Relaxed structures from a DFT study of rutile TiO2; (111) film strained 25% of the way to the lattice of RuO2

They can include metastable forms, forms that only their symmetry keeps from distorting, and reference structures, such as a clean host or a free molecule. Many lattices were held, and may come from another functional. Learned potentials proposed many of the starting structures, and made any amorphous part.

A crystal, started in the rutile structure (TiO2), relaxed in LDA while clamped as a (111) film:
{"group": "C2/m", "cell": {"a": 6.436, "b": 6.394, "c": 2.927, "beta": 90.15}, "sites": [["O", "4g", 0, 0.196, 0], ["O", "4i", 0.1961, 0.5, 0.5006], ["Ti", "2b", 0, 0.5, 0], ["Ti", "2c", 0, 0, 0.5]]}
